Relaxed surfaces of CaAg2 (Imma)

Miller indices refer to the conventional cell with roughly a = 4.7 Å, b = 7.2 Å, c = 8.2 Å. A slab's termination, or an adsorbate's site, needn't be the most stable one. Unless it was free, the lattice is the bulk crystal's, which may come from another functional.

A (011) slab (8 Ag and 4 Ca atoms), relaxed in RPBE:
12
Lattice="4.8304 0 0 2.4152 5.5824 0 0 0 23.7981" pbc="T T F"
Ag 2.415 3.246 7.623
Ca 4.83 1.105 7.666
Ag 4.83 4.442 8.327
Ag 2.415 1.229 9.801
Ca 2.415 4.577 10.711
Ag 4.83 2.304 10.756
Ag 4.83 3.933 13.043
Ca 2.415 1.66 13.087
Ag 2.415 5.009 13.997
Ag 4.83 1.796 15.471
Ca 4.83 5.132 16.132
Ag 2.415 2.991 16.176

A (011) slab with O added as an adsorbate (16 Ag, 8 Ca and 1 O atoms), relaxed in RPBE with the first 12 atoms held:
25
Lattice="2.4152 5.5824 0 -7.2457 5.5824 0 0 0 23.7981" pbc="T T F"
Ca 0 1.105 6.416
Ag -2.415 3.246 6.373
Ca -2.415 6.688 6.416
Ag -4.83 8.829 6.373
Ag -4.83 4.442 7.077
Ag 0 4.442 7.077
Ag -4.83 6.811 8.551
Ag 0 6.811 8.551
Ag 0 2.304 9.506
Ca -2.415 4.577 9.461
Ag -2.415 7.887 9.506
Ca -4.83 10.16 9.461
Ag 0.008 3.988 11.733
Ag -4.824 3.915 11.844
Ca -0.083 7.232 11.842
Ca -4.737 7.223 11.891
Ag -4.828 10.716 12.546
Ag -2.393 4.971 12.803
Ag -0.046 2.047 13.881
Ag -2.336 7.311 14.287
Ag -2.413 3.082 14.943
Ag -4.828 8.288 14.953
Ca -5.291 5.158 15.167
Ca 0.502 5.245 15.201
O -4.821 10.375 15.88

A (011) slab (16 Ag and 8 Ca atoms), relaxed in RPBE with the first 12 atoms held:
24
Lattice="2.4152 5.5824 0 -7.2457 5.5824 0 0 0 23.7981" pbc="T T F"
Ca 0 1.105 6.416
Ag -2.415 3.246 6.373
Ca -2.415 6.688 6.416
Ag -4.83 8.829 6.373
Ag -4.83 4.442 7.077
Ag 0 4.442 7.077
Ag -4.83 6.811 8.551
Ag 0 6.811 8.551
Ag 0 2.304 9.506
Ca -2.415 4.577 9.461
Ag -2.415 7.887 9.506
Ca -4.83 10.16 9.461
Ag -4.835 3.983 11.748
Ag -0.005 3.968 11.758
Ca -4.823 7.277 11.844
Ca -0.014 7.271 11.841
Ag -2.416 5.031 12.729
Ag -4.834 10.615 12.728
Ag 0.001 1.795 14.243
Ag -2.412 7.381 14.246
Ca -4.826 5.118 14.848
Ca -0.006 5.128 14.862
Ag -4.832 8.566 14.939
Ag -2.41 2.974 14.951
